Relaxed structures from a DFT study of the reaction O-H* + MoO2Cl2 → O-MoO2Cl* + HCl (first ligand exchange) on hydroxylated rutile SnO2(110), with 4.7 terminal OH and 4.7 bridging OH per nm²

They can include metastable forms and reference structures, such as a clean host or a free molecule. Learned potentials proposed many of the starting structures, and made any amorphous part.

A slab (Cl2H24MoO110Sn48), relaxed in r2SCAN+rVV10 with the first 90 atoms held:
185
Lattice="11.7086 0 0 4.0184 10.9974 0 0 0 32.5" pbc="T T F"
H 0.828 0.143 6.004
H 3.453 1.976 6.006
H 6.062 3.806 6
H 8.692 5.643 6.003
H 11.317 7.475 6.007
H 13.927 9.304 6.001
O 2.922 1.295 6.444
O 5.537 3.125 6.444
O 8.164 4.962 6.444
O 10.786 6.794 6.445
O 13.402 8.622 6.445
O 4.319 10.459 6.444
H 6.565 1.755 6.693
H 9.187 3.588 6.692
H 11.807 5.422 6.694
H 2.718 7.256 6.695
H 5.341 9.089 6.694
H 7.963 10.921 6.693
O 7.095 1.01 7.107
O 9.716 2.843 7.107
O 12.337 4.676 7.109
O 3.249 6.51 7.108
O 5.871 8.343 7.108
O 8.492 10.176 7.108
O 9.669 0.12 8.24
O 12.29 1.953 8.241
O 3.202 3.786 8.242
O 5.824 5.619 8.24
O 8.445 7.452 8.241
O 11.066 9.284 8.242
Sn 2.659 1.777 8.392
Sn 5.279 3.61 8.392
Sn 7.901 5.443 8.391
Sn 10.522 7.275 8.392
Sn 13.143 9.109 8.392
Sn 4.056 10.942 8.392
Sn 8.5 1.793 8.464
Sn 11.122 3.626 8.466
Sn 2.034 5.459 8.466
Sn 4.655 7.292 8.465
Sn 7.277 9.125 8.466
Sn 9.898 10.958 8.466
O 4.719 1.633 8.638
O 7.339 3.466 8.635
O 9.961 5.299 8.638
O 12.582 7.132 8.639
O 3.494 8.965 8.635
O 6.116 10.798 8.637
O 7.262 0.776 9.745
O 9.883 2.609 9.745
O 12.504 4.442 9.746
O 3.417 6.274 9.745
O 6.038 8.107 9.745
O 8.659 9.94 9.746
O 11.658 0.071 10.449
O 2.571 1.904 10.45
O 5.192 3.738 10.449
O 7.813 5.571 10.449
O 10.434 7.403 10.45
O 13.055 9.236 10.45
Sn 1.314 0.911 11.747
O 5.114 1.058 11.712
Sn 3.936 2.744 11.747
O 7.735 2.891 11.712
Sn 6.556 4.577 11.747
O 10.356 4.724 11.713
Sn 9.178 6.41 11.747
O 12.977 6.557 11.713
Sn 11.799 8.243 11.747
O 3.89 8.39 11.713
Sn 14.42 10.076 11.748
O 6.511 10.223 11.714
Sn 7.173 0.905 11.802
Sn 9.794 2.737 11.802
Sn 12.415 4.57 11.802
Sn 3.328 6.403 11.802
Sn 5.949 8.236 11.802
Sn 8.57 10.069 11.803
O 9.226 0.759 11.857
O 11.847 2.592 11.857
O 2.76 4.425 11.858
O 5.381 6.258 11.858
O 8.002 8.091 11.858
O 10.623 9.924 11.857
O 2.657 1.782 13.054
O 5.278 3.615 13.054
O 7.899 5.448 13.054
O 10.52 7.281 13.055
O 13.141 9.114 13.055
O 4.054 10.947 13.054
O 7.126 0.969 13.849
O 9.75 2.8 13.849
O 12.367 4.633 13.847
O 3.283 6.47 13.847
O 5.904 8.304 13.848
O 8.526 10.133 13.85
Sn 11.699 0.017 15.097
O 9.643 0.163 15.055
Sn 2.611 1.849 15.102
O 12.264 1.997 15.062
Sn 5.233 3.681 15.102
O 3.179 3.826 15.059
Sn 7.85 5.514 15.101
O 5.799 5.661 15.054
Sn 10.473 7.345 15.097
O 8.417 7.495 15.06
Sn 13.095 9.179 15.098
O 11.039 9.328 15.053
Sn 5.847 0.009 15.156
O 4.67 1.695 15.187
Sn 8.466 1.842 15.151
O 7.291 3.527 15.183
Sn 11.083 3.676 15.161
O 9.906 5.359 15.175
Sn 13.71 5.509 15.154
O 12.532 7.194 15.178
Sn 4.624 7.344 15.157
O 3.445 9.029 15.181
Sn 7.245 9.18 15.158
O 6.066 10.864 15.179
O 12.443 4.52 16.445
O 3.367 6.35 16.447
O 7.194 0.877 16.46
O 9.802 2.694 16.464
O 5.986 8.2 16.453
O 8.591 10.053 16.464
O 10.391 7.446 17.143
O 13.016 9.296 17.148
O 11.635 0.127 17.151
O 2.559 1.939 17.165
O 5.178 3.769 17.159
O 7.776 5.597 17.163
O 10.298 4.765 18.258
O 12.935 6.614 18.254
O 3.849 8.441 18.256
O 6.489 10.289 18.316
Sn 1.289 0.952 18.443
O 5.104 1.129 18.436
Sn 3.903 2.806 18.443
O 7.657 2.907 18.434
Sn 9.15 6.444 18.431
Sn 11.774 8.266 18.422
Sn 14.409 10.105 18.415
Sn 7.143 0.929 18.516
Sn 9.752 2.794 18.529
Sn 6.524 4.623 18.458
Sn 12.359 4.639 18.504
Sn 3.286 6.463 18.51
Sn 5.907 8.306 18.514
Sn 8.538 10.123 18.53
O 9.223 0.785 18.631
O 11.828 2.621 18.629
O 2.712 4.466 18.6
O 5.368 6.31 18.619
O 7.983 8.118 18.64
O 10.6 9.929 18.554
O 2.649 1.799 19.801
O 5.173 3.769 19.762
O 7.932 5.41 19.804
O 10.557 7.216 19.765
O 13.165 9.101 19.779
O 4.088 10.896 19.789
H 8.46 4.684 20.24
H 11.085 6.484 20.208
H 13.678 8.369 20.231
H 4.619 10.156 20.214
H 3.159 1.15 20.334
O 12.111 5.115 20.447
O 3.028 6.961 20.447
O 9.583 3.305 20.477
O 5.648 8.785 20.457
O 8.35 10.484 20.522
O 7.218 0.753 20.598
H 5.331 3.167 20.555
H 11.818 10.984 20.749
H 11.571 4.443 20.889
H 2.522 6.281 20.914
H 5.136 8.104 20.915
H 7.834 9.782 20.947
H 9.179 2.61 21.012
O 5.104 1.96 21.463
Mo 5.778 0.566 22.234
Cl 10.781 9.384 22.176
O 6.794 1.217 23.387
Cl 8.044 10.863 23.524

A slab (Cl2H24MoO110Sn48), relaxed in r2SCAN+rVV10 with the first 90 atoms held:
185
Lattice="11.7086 0 0 4.0184 10.9974 0 0 0 32.5" pbc="T T F"
H 0.828 0.143 6.004
H 3.453 1.976 6.006
H 6.062 3.806 6
H 8.692 5.643 6.003
H 11.317 7.475 6.007
H 13.927 9.304 6.001
O 2.922 1.295 6.444
O 5.537 3.125 6.444
O 8.164 4.962 6.444
O 10.786 6.794 6.445
O 13.402 8.622 6.445
O 4.319 10.459 6.444
H 6.565 1.755 6.693
H 9.187 3.588 6.692
H 11.807 5.422 6.694
H 2.718 7.256 6.695
H 5.341 9.089 6.694
H 7.963 10.921 6.693
O 7.095 1.01 7.107
O 9.716 2.843 7.107
O 12.337 4.676 7.109
O 3.249 6.51 7.108
O 5.871 8.343 7.108
O 8.492 10.176 7.108
O 9.669 0.12 8.24
O 12.29 1.953 8.241
O 3.202 3.786 8.242
O 5.824 5.619 8.24
O 8.445 7.452 8.241
O 11.066 9.284 8.242
Sn 2.659 1.777 8.392
Sn 5.279 3.61 8.392
Sn 7.901 5.443 8.391
Sn 10.522 7.275 8.392
Sn 13.143 9.109 8.392
Sn 4.056 10.942 8.392
Sn 8.5 1.793 8.464
Sn 11.122 3.626 8.466
Sn 2.034 5.459 8.466
Sn 4.655 7.292 8.465
Sn 7.277 9.125 8.466
Sn 9.898 10.958 8.466
O 4.719 1.633 8.638
O 7.339 3.466 8.635
O 9.961 5.299 8.638
O 12.582 7.132 8.639
O 3.494 8.965 8.635
O 6.116 10.798 8.637
O 7.262 0.776 9.745
O 9.883 2.609 9.745
O 12.504 4.442 9.746
O 3.417 6.274 9.745
O 6.038 8.107 9.745
O 8.659 9.94 9.746
O 11.658 0.071 10.449
O 2.571 1.904 10.45
O 5.192 3.738 10.449
O 7.813 5.571 10.449
O 10.434 7.403 10.45
O 13.055 9.236 10.45
Sn 1.314 0.911 11.747
O 5.114 1.058 11.712
Sn 3.936 2.744 11.747
O 7.735 2.891 11.712
Sn 6.556 4.577 11.747
O 10.356 4.724 11.713
Sn 9.178 6.41 11.747
O 12.977 6.557 11.713
Sn 11.799 8.243 11.747
O 3.89 8.39 11.713
Sn 14.42 10.076 11.748
O 6.511 10.223 11.714
Sn 7.173 0.905 11.802
Sn 9.794 2.737 11.802
Sn 12.415 4.57 11.802
Sn 3.328 6.403 11.802
Sn 5.949 8.236 11.802
Sn 8.57 10.069 11.803
O 9.226 0.759 11.857
O 11.847 2.592 11.857
O 2.76 4.425 11.858
O 5.381 6.258 11.858
O 8.002 8.091 11.858
O 10.623 9.924 11.857
O 2.657 1.782 13.054
O 5.278 3.615 13.054
O 7.899 5.448 13.054
O 10.52 7.281 13.055
O 13.141 9.114 13.055
O 4.054 10.947 13.054
O 7.123 0.969 13.847
O 9.748 2.806 13.846
O 12.364 4.636 13.844
O 3.283 6.474 13.845
O 5.902 8.307 13.849
O 8.523 10.136 13.852
O 5.799 5.666 15.049
O 8.418 7.496 15.044
Sn 11.699 0.016 15.107
O 9.648 0.162 15.055
Sn 2.608 1.849 15.101
Sn 8.467 1.844 15.149
O 12.264 1.994 15.053
Sn 5.23 3.683 15.095
O 3.173 3.829 15.052
Sn 7.853 5.517 15.101
Sn 13.705 5.511 15.142
Sn 10.47 7.349 15.102
Sn 13.093 9.183 15.1
O 11.037 9.328 15.06
Sn 5.84 0.012 15.165
O 4.665 1.696 15.175
O 7.29 3.532 15.185
Sn 11.088 3.677 15.157
O 9.911 5.362 15.182
O 12.528 7.197 15.182
Sn 4.628 7.347 15.154
O 3.446 9.029 15.189
Sn 7.243 9.174 15.155
O 6.065 10.86 15.195
O 7.216 0.848 16.441
O 9.836 2.677 16.447
O 12.452 4.527 16.447
O 3.351 6.369 16.435
O 5.981 8.207 16.467
O 8.58 10.021 16.469
O 5.144 3.8 17.141
O 11.638 0.115 17.176
O 2.531 1.939 17.162
O 7.771 5.655 17.155
O 10.38 7.469 17.159
O 13.032 9.283 17.158
O 5.067 1.124 18.2
O 7.697 2.952 18.239
O 10.303 4.782 18.261
O 12.934 6.619 18.272
O 3.865 8.457 18.335
Sn 3.913 2.787 18.428
Sn 6.534 4.611 18.417
Sn 11.767 8.287 18.431
Sn 14.389 10.121 18.445
Sn 1.286 0.965 18.461
Sn 7.122 0.979 18.497
Sn 9.752 2.8 18.506
Sn 12.362 4.644 18.509
Sn 3.278 6.456 18.473
Sn 9.149 6.454 18.453
Sn 5.913 8.266 18.536
Sn 8.534 10.149 18.53
O 6.442 10.248 18.458
O 9.192 0.793 18.63
O 11.831 2.645 18.629
O 2.734 4.457 18.636
O 5.347 6.268 18.56
O 10.614 9.961 18.618
O 7.98 8.136 18.7
O 11.677 0.052 19.786
O 2.693 1.763 19.801
O 5.317 3.574 19.777
O 7.92 5.403 19.789
O 10.56 7.242 19.795
O 13.17 9.075 19.801
H 5.856 2.826 20.19
H 8.445 4.663 20.214
H 11.09 6.497 20.216
H 13.687 8.341 20.227
H 3.219 1.045 20.255
O 6.842 1.465 20.433
O 9.493 3.28 20.45
O 3.096 6.934 20.431
O 8.478 10.777 20.438
O 12.102 5.12 20.454
O 5.567 8.129 20.584
H 4.392 10.698 20.613
H 4.753 7.581 20.685
H 6.217 0.82 20.806
H 8.981 2.598 20.907
H 11.569 4.443 20.895
H 2.716 6.224 20.966
H 8.321 10.056 21.073
O 5.533 10.419 21.872
O 7.74 8.718 22.059
Mo 6.117 8.935 22.491
Cl 4.818 7.126 23.143
Cl 6.354 9.525 24.679

A slab (Cl2H24MoO110Sn48), relaxed in r2SCAN+rVV10 with the first 90 atoms held:
185
Lattice="11.7086 0 0 4.0184 10.9974 0 0 0 32.5" pbc="T T F"
H 0.828 0.143 6.004
H 3.453 1.976 6.006
H 6.062 3.806 6
H 8.692 5.643 6.003
H 11.317 7.475 6.007
H 13.927 9.304 6.001
O 2.922 1.295 6.444
O 5.537 3.125 6.444
O 8.164 4.962 6.444
O 10.786 6.794 6.445
O 13.402 8.622 6.445
O 4.319 10.459 6.444
H 6.565 1.755 6.693
H 9.187 3.588 6.692
H 11.807 5.422 6.694
H 2.718 7.256 6.695
H 5.341 9.089 6.694
H 7.963 10.921 6.693
O 7.095 1.01 7.107
O 9.716 2.843 7.107
O 12.337 4.676 7.109
O 3.249 6.51 7.108
O 5.871 8.343 7.108
O 8.492 10.176 7.108
O 9.669 0.12 8.24
O 12.29 1.953 8.241
O 3.202 3.786 8.242
O 5.824 5.619 8.24
O 8.445 7.452 8.241
O 11.066 9.284 8.242
Sn 2.659 1.777 8.392
Sn 5.279 3.61 8.392
Sn 7.901 5.443 8.391
Sn 10.522 7.275 8.392
Sn 13.143 9.109 8.392
Sn 4.056 10.942 8.392
Sn 8.5 1.793 8.464
Sn 11.122 3.626 8.466
Sn 2.034 5.459 8.466
Sn 4.655 7.292 8.465
Sn 7.277 9.125 8.466
Sn 9.898 10.958 8.466
O 4.719 1.633 8.638
O 7.339 3.466 8.635
O 9.961 5.299 8.638
O 12.582 7.132 8.639
O 3.494 8.965 8.635
O 6.116 10.798 8.637
O 7.262 0.776 9.745
O 9.883 2.609 9.745
O 12.504 4.442 9.746
O 3.417 6.274 9.745
O 6.038 8.107 9.745
O 8.659 9.94 9.746
O 11.658 0.071 10.449
O 2.571 1.904 10.45
O 5.192 3.738 10.449
O 7.813 5.571 10.449
O 10.434 7.403 10.45
O 13.055 9.236 10.45
Sn 1.314 0.911 11.747
O 5.114 1.058 11.712
Sn 3.936 2.744 11.747
O 7.735 2.891 11.712
Sn 6.556 4.577 11.747
O 10.356 4.724 11.713
Sn 9.178 6.41 11.747
O 12.977 6.557 11.713
Sn 11.799 8.243 11.747
O 3.89 8.39 11.713
Sn 14.42 10.076 11.748
O 6.511 10.223 11.714
Sn 7.173 0.905 11.802
Sn 9.794 2.737 11.802
Sn 12.415 4.57 11.802
Sn 3.328 6.403 11.802
Sn 5.949 8.236 11.802
Sn 8.57 10.069 11.803
O 9.226 0.759 11.857
O 11.847 2.592 11.857
O 2.76 4.425 11.858
O 5.381 6.258 11.858
O 8.002 8.091 11.858
O 10.623 9.924 11.857
O 2.657 1.782 13.054
O 5.278 3.615 13.054
O 7.899 5.448 13.054
O 10.52 7.281 13.055
O 13.141 9.114 13.055
O 4.054 10.947 13.054
O 7.123 0.971 13.847
O 9.748 2.806 13.847
O 12.364 4.637 13.846
O 3.28 6.474 13.845
O 5.9 8.308 13.848
O 8.523 10.138 13.851
O 3.174 3.829 15.049
O 5.797 5.666 15.047
O 8.418 7.496 15.043
Sn 11.698 0.018 15.105
O 9.646 0.162 15.055
Sn 2.608 1.85 15.102
O 12.265 1.995 15.053
Sn 5.229 3.684 15.098
Sn 7.852 5.517 15.102
Sn 13.705 5.511 15.145
Sn 10.47 7.349 15.101
Sn 13.092 9.183 15.098
O 11.036 9.328 15.054
Sn 5.841 0.013 15.163
O 4.665 1.697 15.179
Sn 8.467 1.845 15.151
O 7.289 3.532 15.185
Sn 11.088 3.678 15.159
O 9.91 5.363 15.184
O 12.528 7.197 15.184
Sn 4.625 7.347 15.152
O 3.445 9.03 15.19
Sn 7.243 9.175 15.152
O 6.065 10.861 15.196
O 7.213 0.85 16.444
O 9.835 2.678 16.448
O 3.354 6.363 16.439
O 12.455 4.525 16.452
O 5.982 8.203 16.458
O 8.585 10.02 16.464
O 5.143 3.803 17.146
O 11.632 0.125 17.173
O 2.528 1.953 17.164
O 7.768 5.651 17.156
O 10.382 7.469 17.157
O 13.021 9.287 17.154
O 5.062 1.121 18.214
O 7.694 2.953 18.247
O 10.305 4.781 18.256
O 12.938 6.62 18.28
O 3.857 8.459 18.304
Sn 3.912 2.789 18.434
Sn 6.531 4.615 18.427
Sn 9.149 6.453 18.448
Sn 11.765 8.287 18.433
Sn 14.383 10.121 18.433
O 6.447 10.258 18.417
Sn 1.287 0.964 18.456
Sn 7.12 0.979 18.5
Sn 9.749 2.803 18.507
Sn 12.364 4.643 18.515
Sn 3.28 6.463 18.483
Sn 5.911 8.277 18.52
Sn 8.533 10.144 18.525
O 9.193 0.795 18.633
O 11.83 2.639 18.638
O 5.348 6.275 18.578
O 10.611 9.961 18.622
O 2.737 4.464 18.656
O 7.976 8.134 18.682
O 11.688 0.022 19.791
O 2.691 1.755 19.805
O 5.315 3.57 19.783
O 7.925 5.407 19.789
O 10.558 7.241 19.791
O 13.165 9.084 19.796
H 5.854 2.823 20.197
H 8.446 4.669 20.222
H 11.085 6.496 20.216
H 13.683 8.35 20.226
H 3.213 1.036 20.259
O 6.84 1.461 20.438
O 3.097 6.992 20.438
O 8.443 10.737 20.446
O 9.501 3.284 20.451
O 12.089 5.119 20.456
O 5.523 8.305 20.544
H 4.394 10.543 20.549
H 4.689 7.782 20.628
H 6.226 0.811 20.82
H 9.007 2.594 20.916
H 11.549 4.443 20.892
H 2.776 6.277 21.002
H 8.34 9.994 21.06
O 8.037 8.386 21.924
Cl 5.698 6.101 22.455
Cl 5.469 10.388 22.541
Mo 6.473 8.266 22.551
O 6.671 8.289 24.219

A slab (Cl2H24MoO110Sn48), relaxed in r2SCAN+rVV10 with the first 90 atoms held:
185
Lattice="11.7086 0 0 4.0184 10.9974 0 0 0 32.5" pbc="T T F"
H 0.828 0.143 6.003
H 3.453 1.976 6.006
H 6.062 3.806 6
H 8.692 5.643 6.003
H 11.317 7.475 6.007
H 13.927 9.304 6.001
O 2.922 1.295 6.444
O 5.537 3.125 6.444
O 8.164 4.962 6.444
O 10.786 6.794 6.445
O 13.402 8.622 6.445
O 4.319 10.459 6.444
H 6.565 1.755 6.693
H 9.187 3.588 6.692
H 11.807 5.422 6.694
H 2.718 7.256 6.695
H 5.341 9.089 6.694
H 7.963 10.921 6.693
O 7.095 1.01 7.107
O 9.716 2.843 7.107
O 12.337 4.676 7.109
O 3.249 6.51 7.108
O 5.871 8.343 7.108
O 8.492 10.176 7.108
O 9.669 0.12 8.24
O 12.29 1.953 8.241
O 3.202 3.786 8.242
O 5.824 5.618 8.24
O 8.445 7.452 8.241
O 11.066 9.284 8.242
Sn 2.659 1.777 8.392
Sn 5.279 3.61 8.392
Sn 7.901 5.443 8.391
Sn 10.522 7.275 8.392
Sn 13.143 9.109 8.392
Sn 4.056 10.942 8.392
Sn 8.5 1.793 8.464
Sn 11.122 3.626 8.466
Sn 2.034 5.459 8.466
Sn 4.655 7.292 8.465
Sn 7.277 9.125 8.466
Sn 9.898 10.958 8.466
O 4.719 1.633 8.638
O 7.339 3.466 8.635
O 9.961 5.299 8.638
O 12.582 7.132 8.638
O 3.494 8.965 8.635
O 6.116 10.798 8.637
O 7.262 0.776 9.745
O 9.883 2.609 9.745
O 12.504 4.442 9.746
O 3.417 6.274 9.746
O 6.038 8.107 9.745
O 8.659 9.94 9.746
O 11.658 0.071 10.449
O 5.192 3.738 10.449
O 7.813 5.57 10.449
O 2.571 1.904 10.45
O 10.434 7.403 10.45
O 13.056 9.236 10.45
Sn 1.314 0.911 11.747
O 5.114 1.058 11.712
Sn 3.936 2.744 11.747
O 7.735 2.891 11.712
Sn 6.556 4.577 11.747
O 10.356 4.724 11.713
Sn 9.178 6.41 11.747
O 12.977 6.557 11.713
Sn 11.799 8.243 11.747
O 3.89 8.39 11.713
Sn 14.42 10.076 11.748
O 6.511 10.223 11.714
Sn 7.173 0.904 11.802
Sn 9.794 2.737 11.802
Sn 12.415 4.57 11.802
Sn 3.328 6.403 11.802
Sn 5.949 8.236 11.802
Sn 8.57 10.069 11.802
O 9.226 0.759 11.857
O 11.847 2.592 11.857
O 2.76 4.425 11.858
O 5.381 6.258 11.858
O 8.002 8.091 11.858
O 10.623 9.924 11.857
O 2.657 1.782 13.054
O 5.278 3.615 13.054
O 7.899 5.448 13.054
O 10.52 7.28 13.054
O 13.141 9.114 13.054
O 4.054 10.947 13.054
O 7.129 0.966 13.849
O 9.746 2.8 13.847
O 12.37 4.636 13.847
O 3.283 6.471 13.848
O 5.905 8.3 13.849
O 8.524 10.133 13.849
Sn 11.699 0.016 15.102
O 9.643 0.164 15.062
Sn 2.612 1.848 15.102
O 12.267 1.993 15.059
Sn 5.229 3.681 15.101
O 3.178 3.828 15.054
Sn 7.852 5.512 15.096
O 5.796 5.662 15.059
Sn 10.474 7.346 15.097
O 8.418 7.495 15.053
Sn 13.096 9.181 15.096
O 11.041 9.327 15.055
Sn 5.846 0.009 15.151
O 4.67 1.694 15.183
Sn 8.462 1.843 15.161
O 7.285 3.526 15.175
Sn 11.088 3.676 15.154
O 9.911 5.361 15.178
Sn 13.712 5.511 15.157
O 12.533 7.196 15.181
Sn 4.624 7.347 15.158
O 3.445 9.031 15.179
Sn 7.244 9.174 15.155
O 6.068 10.86 15.187
O 9.822 2.687 16.446
O 12.455 4.517 16.447
O 7.181 0.862 16.464
O 3.364 6.368 16.453
O 5.97 8.221 16.463
O 8.592 10.041 16.459
O 7.77 5.612 17.141
O 10.396 7.462 17.147
O 11.647 0.106 17.165
O 2.558 1.935 17.159
O 5.155 3.763 17.162
O 13.033 9.291 17.15
O 7.677 2.932 18.259
O 10.314 4.781 18.253
O 12.937 6.608 18.257
O 3.869 8.457 18.316
Sn 1.282 0.973 18.443
O 5.035 1.074 18.435
Sn 6.529 4.611 18.43
Sn 9.153 6.433 18.42
Sn 11.788 8.272 18.414
Sn 14.396 10.117 18.443
O 6.501 10.293 18.437
Sn 7.131 0.961 18.529
Sn 3.903 2.789 18.458
Sn 9.738 2.806 18.505
Sn 12.374 4.63 18.51
Sn 3.286 6.473 18.513
Sn 5.918 8.29 18.529
Sn 8.541 10.093 18.515
O 9.208 0.788 18.629
O 11.8 2.632 18.6
O 2.748 4.476 18.618
O 5.362 6.285 18.636
O 7.98 8.095 18.551
O 10.621 9.948 18.63
O 2.553 1.935 19.763
O 5.311 3.578 19.804
O 7.935 5.385 19.764
O 10.543 7.268 19.778
O 13.175 9.064 19.79
O 4.047 10.963 19.802
H 5.838 2.853 20.241
H 8.463 4.655 20.209
H 11.054 6.538 20.233
H 13.704 8.325 20.216
H 4.558 10.316 20.336
O 9.491 3.285 20.448
O 12.116 5.124 20.447
O 6.963 1.469 20.477
O 3.032 6.949 20.457
O 5.735 8.644 20.521
H 2.711 1.332 20.554
O 8.617 9.911 20.596
H 9.198 9.144 20.745
H 8.956 2.612 20.892
H 11.608 4.443 20.911
H 2.523 6.266 20.917
H 5.22 7.94 20.945
H 6.558 0.773 21.011
O 2.484 0.119 21.46
Cl 8.17 7.546 22.178
Mo 7.179 9.724 22.231
O 8.192 10.378 23.386
Cl 5.428 9.021 23.522

A slab (ClH23MoO110Sn48), relaxed in r2SCAN+rVV10 with the first 90 atoms held:
183
Lattice="11.7086 0 0 4.0184 10.9974 0 0 0 32.5" pbc="T T F"
H 0.828 0.143 6.004
H 3.453 1.976 6.006
H 6.062 3.806 6
H 8.692 5.643 6.003
H 11.317 7.475 6.007
H 13.927 9.304 6.001
O 2.922 1.295 6.444
O 5.537 3.125 6.444
O 8.164 4.962 6.444
O 10.786 6.794 6.445
O 13.402 8.622 6.445
O 4.319 10.459 6.444
H 6.565 1.755 6.693
H 9.187 3.588 6.692
H 11.807 5.422 6.694
H 2.718 7.256 6.695
H 5.341 9.089 6.694
H 7.963 10.921 6.693
O 7.095 1.01 7.107
O 9.716 2.843 7.107
O 12.337 4.676 7.109
O 3.249 6.51 7.108
O 5.871 8.343 7.108
O 8.492 10.176 7.108
O 9.669 0.12 8.24
O 12.29 1.953 8.241
O 3.202 3.786 8.242
O 5.824 5.619 8.24
O 8.445 7.452 8.241
O 11.066 9.284 8.242
Sn 2.659 1.777 8.392
Sn 5.279 3.61 8.392
Sn 7.901 5.443 8.391
Sn 10.522 7.275 8.392
Sn 13.143 9.109 8.392
Sn 4.056 10.942 8.392
Sn 8.5 1.793 8.464
Sn 11.122 3.626 8.466
Sn 2.034 5.459 8.466
Sn 4.655 7.292 8.465
Sn 7.277 9.125 8.466
Sn 9.898 10.958 8.466
O 4.719 1.633 8.638
O 7.339 3.466 8.635
O 9.961 5.299 8.638
O 12.582 7.132 8.639
O 3.494 8.965 8.635
O 6.116 10.798 8.637
O 7.262 0.776 9.745
O 9.883 2.609 9.745
O 12.504 4.442 9.746
O 3.417 6.274 9.745
O 6.038 8.107 9.745
O 8.659 9.94 9.746
O 11.658 0.071 10.449
O 2.571 1.904 10.45
O 5.192 3.738 10.449
O 7.813 5.571 10.449
O 10.434 7.403 10.45
O 13.055 9.236 10.45
Sn 1.314 0.911 11.747
O 5.114 1.058 11.712
Sn 3.936 2.744 11.747
O 7.735 2.891 11.712
Sn 6.556 4.577 11.747
O 10.356 4.724 11.713
Sn 9.178 6.41 11.747
O 12.977 6.557 11.713
Sn 11.799 8.243 11.747
O 3.89 8.39 11.713
Sn 14.42 10.076 11.748
O 6.511 10.223 11.714
Sn 7.173 0.905 11.802
Sn 9.794 2.737 11.802
Sn 12.415 4.57 11.802
Sn 3.328 6.403 11.802
Sn 5.949 8.236 11.802
Sn 8.57 10.069 11.803
O 9.226 0.759 11.857
O 11.847 2.592 11.857
O 2.76 4.425 11.858
O 5.381 6.258 11.858
O 8.002 8.091 11.858
O 10.623 9.924 11.857
O 2.657 1.782 13.054
O 5.278 3.615 13.054
O 7.899 5.448 13.054
O 10.52 7.281 13.055
O 13.141 9.114 13.055
O 4.054 10.947 13.054
O 7.128 0.972 13.847
O 9.747 2.802 13.848
O 12.37 4.636 13.848
O 3.282 6.469 13.849
O 5.901 8.302 13.847
O 8.522 10.137 13.845
O 11.041 9.328 15.049
Sn 5.849 0.011 15.146
Sn 11.696 0.016 15.1
O 9.641 0.163 15.057
Sn 2.612 1.85 15.105
O 12.267 1.993 15.062
Sn 5.23 3.682 15.104
O 3.178 3.828 15.056
Sn 7.851 5.512 15.098
O 5.796 5.662 15.057
Sn 10.474 7.348 15.098
O 8.417 7.494 15.052
Sn 7.242 9.174 15.149
Sn 13.095 9.18 15.1
O 4.669 1.696 15.188
Sn 8.464 1.844 15.159
O 7.285 3.527 15.177
Sn 11.088 3.676 15.155
O 9.91 5.362 15.182
Sn 13.712 5.512 15.159
O 12.532 7.195 15.181
Sn 4.621 7.345 15.157
O 3.444 9.029 15.18
O 6.067 10.862 15.19
O 9.822 2.688 16.447
O 12.456 4.515 16.449
O 8.6 10.032 16.441
O 7.187 0.864 16.459
O 3.365 6.364 16.458
O 5.971 8.211 16.456
O 7.769 5.612 17.148
O 10.398 7.467 17.149
O 11.628 0.11 17.158
O 2.55 1.953 17.169
O 5.153 3.779 17.167
O 13.026 9.286 17.155
O 7.676 2.94 18.268
O 10.313 4.78 18.256
O 12.933 6.607 18.263
O 3.864 8.456 18.316
Sn 1.274 0.963 18.429
O 5.041 1.084 18.388
Sn 6.528 4.62 18.441
Sn 9.155 6.439 18.419
Sn 11.778 8.274 18.434
Sn 14.388 10.115 18.443
O 6.495 10.301 18.36
Sn 7.127 0.964 18.524
Sn 3.908 2.788 18.46
Sn 9.737 2.807 18.506
Sn 12.375 4.627 18.508
Sn 3.285 6.474 18.521
O 7.979 8.099 18.55
Sn 5.915 8.305 18.518
Sn 8.544 10.092 18.487
O 9.204 0.791 18.636
O 11.8 2.629 18.606
O 2.75 4.472 18.634
O 10.619 9.955 18.616
O 5.364 6.296 18.66
O 2.556 1.891 19.766
O 5.312 3.571 19.811
O 7.935 5.408 19.788
O 10.544 7.241 19.786
O 13.174 9.064 19.796
O 4.054 10.952 19.795
H 5.843 2.839 20.239
H 8.465 4.666 20.211
H 11.067 6.501 20.212
H 13.706 8.319 20.216
H 4.571 10.292 20.312
O 9.487 3.291 20.45
O 6.945 1.471 20.474
O 12.119 5.108 20.452
O 3.012 6.95 20.464
O 5.79 8.771 20.486
O 8.507 10.048 20.513
H 2.627 1.461 20.651
H 8.948 2.618 20.891
H 11.606 4.426 20.908
H 2.484 6.27 20.907
H 6.57 0.766 21.017
H 5.387 8.061 21.005
O 2.261 0.265 21.83
Mo 7.521 10.089 22.031
O 8.594 10.787 23.125
Cl 6.946 8.181 23.173
